Relaxed structures: P-3m1 MgAl2C2(0001) on Fd-3m Ge(100)

5 cells of MgAl2C2(0001) on 3 of Ge(100), with [1-100] along [001]; the film is strained by +0.9% and −3.0% in the plane and +0.6% along its normal. The learned potential PET-MAD placed the film on the substrate, for up to three pairs of terminations. DFT then relaxed up to 6 Å on each side of the interface, with the rest of the substrate held and the rest of the film rigid, and the same atoms of each slab alone.

The interface (40 Al, 40 C, 48 Ge, 6 H and 20 Mg atoms), relaxed in r2SCAN+rVV10:
154
Lattice="4.0008 4.0008 0 -8.0016 4.0008 0 0 0 60.48" pbc="T T F"
H -2.807 2.016 7.24
H -1.188 2.007 7.245
H 1.194 2.016 7.24
H -5.189 6.008 7.245
H -2.807 6.016 7.24
H -1.188 6.008 7.245
Ge -3.996 2.009 8.184
Ge 0.005 2.009 8.184
Ge -3.996 6.01 8.184
Ge 0.003 0.008 9.562
Ge -3.997 4.009 9.562
Ge 0.003 4.009 9.562
Ge -5.998 4.005 10.971
Ge -1.997 4.005 10.971
Ge 2.004 4.005 10.971
Ge -2 2.005 12.392
Ge 2.001 2.005 12.392
Ge -2 6.005 12.392
Ge -4.001 2 13.809
Ge 0 2 13.809
Ge -4.001 6.001 13.809
Ge 0 0 15.223
Ge -4.001 4.001 15.223
Ge 0 4.001 15.223
Ge -6.001 4.001 16.638
Ge -2 4.001 16.638
Ge 2 4.001 16.638
Ge -2 2 18.052
Ge 2 2 18.052
Ge -2 6.001 18.052
Ge -4.001 2 19.467
Ge 0 2 19.467
Ge -4.001 6.001 19.467
Ge 0 0 20.881
Ge -4.001 4.001 20.881
Ge 0 4.001 20.881
Ge -6.001 4.001 22.296
Ge -2 4.001 22.296
Ge 2 4.001 22.296
Ge -2 2 23.71
Ge 2 2 23.71
Ge -2 6.001 23.71
Ge -4.012 2.062 25.089
Ge -3.992 5.957 25.117
Ge 0.006 2 25.155
Ge 0.025 4.098 26.462
Ge -3.996 7.927 26.514
Ge -4.024 3.994 26.606
Ge -1.925 3.909 27.936
Ge 1.997 4.017 27.89
Ge -6.058 4.07 28.07
Ge -1.285 1.948 29.242
Ge 1.278 2.118 29.289
Ge -2.15 5.916 29.338
C -2.474 5.769 31.228
Al -1.407 1.958 31.71
Al 1.789 2.736 31.697
Al -7.006 3.683 31.738
Al -3.837 4.324 31.714
Al -0.513 5.144 31.753
C -3.295 2.548 32.403
C -0.089 3.34 32.408
C 3.161 4.077 32.362
C -5.597 4.881 32.447
Mg 1.238 4.593 33.844
Mg 0.438 1.401 33.853
Mg -4.992 3.182 33.934
Mg -1.832 3.589 33.94
Mg -4.572 6.34 33.921
C -1.458 1.903 35.493
C 1.747 2.7 35.496
C -3.86 4.293 35.51
C -0.663 5.091 35.465
C -3.067 7.497 35.459
Al -2.51 5.65 35.896
Al -3.311 2.435 35.96
Al -0.09 3.25 35.956
Al 3.093 4.066 35.956
Al -5.719 4.85 35.956
Al -1.462 1.894 37.69
Al 1.739 2.694 37.69
Al -3.862 4.295 37.69
Al -0.662 5.095 37.69
Al -3.062 7.495 37.69
C -3.312 2.445 38.16
C -0.111 3.245 38.16
C 3.09 4.046 38.16
C -5.712 4.846 38.16
C -2.511 5.646 38.16
Mg 0.408 1.364 39.719
Mg -5.193 2.965 39.719
Mg -1.992 3.765 39.719
Mg 1.208 4.565 39.719
Mg -4.393 6.165 39.719
C -1.473 1.885 41.278
C 1.728 2.685 41.278
C -3.873 4.285 41.278
C -0.673 5.085 41.278
C -3.073 7.486 41.278
Al -3.322 2.436 41.748
Al -0.121 3.236 41.748
Al 3.079 4.036 41.748
Al -5.723 4.836 41.748
Al -2.522 5.636 41.748
Al -1.462 1.894 43.485
Al 1.739 2.694 43.485
Al -3.862 4.295 43.485
Al -0.662 5.095 43.485
Al -3.062 7.495 43.485
C -3.312 2.445 43.955
C -0.111 3.245 43.955
C 3.09 4.046 43.955
C -5.712 4.846 43.955
C -2.511 5.646 43.955
Mg 0.408 1.364 45.514
Mg -5.193 2.965 45.514
Mg -1.992 3.765 45.514
Mg 1.208 4.565 45.514
Mg -4.393 6.165 45.514
C -1.473 1.885 47.073
C 1.728 2.685 47.073
C -3.873 4.285 47.073
C -0.673 5.085 47.073
C -3.073 7.486 47.073
Al -3.322 2.436 47.543
Al -0.121 3.236 47.543
Al 3.079 4.036 47.543
Al -5.723 4.836 47.543
Al -2.522 5.636 47.543
Al -1.479 1.878 49.286
Al 1.722 2.678 49.286
Al -3.88 4.278 49.286
Al -0.679 5.078 49.286
Al -3.079 7.479 49.286
C -3.328 2.429 49.751
C -0.127 3.229 49.751
C 3.073 4.029 49.751
C -5.729 4.829 49.751
C -2.528 5.629 49.751
Mg 0.354 1.313 51.315
Mg -5.247 2.913 51.315
Mg -2.046 3.713 51.315
Mg 1.154 4.513 51.315
Mg -4.447 6.114 51.315
C -1.558 1.802 52.898
C 1.642 2.602 52.898
C -3.959 4.202 52.898
C -0.758 5.003 52.898
C -3.158 7.403 52.898
Al -3.411 2.349 53.341
Al -0.21 3.149 53.341
Al 2.99 3.949 53.341
Al -5.812 4.75 53.341
Al -2.611 5.55 53.341

The strained slab of P-3m1 MgAl2C2(0001) alone (40 Al, 40 C and 20 Mg atoms), relaxed in r2SCAN+rVV10:
100
Lattice="4.0008 4.0008 0 -8.0016 4.0008 0 0 0 34.56" pbc="T T F"
Al -1.372 1.997 6.563
Al 1.829 2.797 6.563
Al -6.973 3.597 6.563
Al -3.772 4.397 6.563
Al -0.572 5.198 6.563
C -3.225 2.545 6.999
C -0.024 3.345 6.999
C 3.177 4.145 6.999
C -5.625 4.945 6.999
C -2.425 5.745 6.999
Mg 0.461 1.429 8.575
Mg -5.14 3.029 8.575
Mg -1.94 3.829 8.575
Mg 1.261 4.63 8.575
Mg -4.34 6.23 8.575
C -1.458 1.909 10.143
C 1.743 2.71 10.143
C -3.858 4.31 10.143
C -0.658 5.11 10.143
C -3.058 7.511 10.143
Al -3.306 2.462 10.61
Al -0.106 3.262 10.61
Al 3.095 4.062 10.61
Al -5.707 4.862 10.61
Al -2.506 5.662 10.61
Al -1.461 1.905 12.353
Al 1.739 2.705 12.353
Al -3.862 4.306 12.353
Al -0.661 5.106 12.353
Al -3.062 7.506 12.353
C -3.311 2.456 12.823
C -0.11 3.256 12.823
C 3.09 4.057 12.823
C -5.712 4.857 12.823
C -2.511 5.657 12.823
Mg 0.409 1.375 14.382
Mg -5.192 2.976 14.382
Mg -1.992 3.776 14.382
Mg 1.209 4.576 14.382
Mg -4.392 6.176 14.382
C -1.472 1.896 15.941
C 1.728 2.696 15.941
C -3.873 4.296 15.941
C -0.672 5.096 15.941
C -3.073 7.497 15.941
Al -3.322 2.447 16.411
Al -0.121 3.247 16.411
Al 3.08 4.047 16.411
Al -5.722 4.847 16.411
Al -2.522 5.647 16.411
Al -1.461 1.905 18.148
Al 1.739 2.705 18.148
Al -3.862 4.306 18.148
Al -0.661 5.106 18.148
Al -3.062 7.506 18.148
C -3.311 2.456 18.618
C -0.11 3.256 18.618
C 3.09 4.057 18.618
C -5.712 4.857 18.618
C -2.511 5.657 18.618
Mg 0.409 1.375 20.177
Mg -5.192 2.976 20.177
Mg -1.992 3.776 20.177
Mg 1.209 4.576 20.177
Mg -4.392 6.176 20.177
C -1.472 1.896 21.736
C 1.728 2.696 21.736
C -3.873 4.296 21.736
C -0.672 5.096 21.736
C -3.073 7.497 21.736
Al -3.322 2.447 22.206
Al -0.121 3.247 22.206
Al 3.08 4.047 22.206
Al -5.722 4.847 22.206
Al -2.522 5.647 22.206
Al -1.479 1.889 23.949
Al 1.722 2.689 23.949
Al -3.879 4.289 23.949
Al -0.678 5.089 23.949
Al -3.079 7.49 23.949
C -3.327 2.44 24.414
C -0.127 3.24 24.414
C 3.074 4.04 24.414
C -5.728 4.84 24.414
C -2.527 5.64 24.414
Mg 0.354 1.324 25.978
Mg -5.247 2.924 25.978
Mg -2.046 3.724 25.978
Mg 1.155 4.524 25.978
Mg -4.447 6.125 25.978
C -1.558 1.813 27.561
C 1.643 2.613 27.561
C -3.958 4.213 27.561
C -0.757 5.014 27.561
C -3.158 7.414 27.561
Al -3.411 2.36 28.005
Al -0.21 3.16 28.005
Al 2.991 3.96 28.005
Al -5.811 4.761 28.005
Al -2.61 5.561 28.005
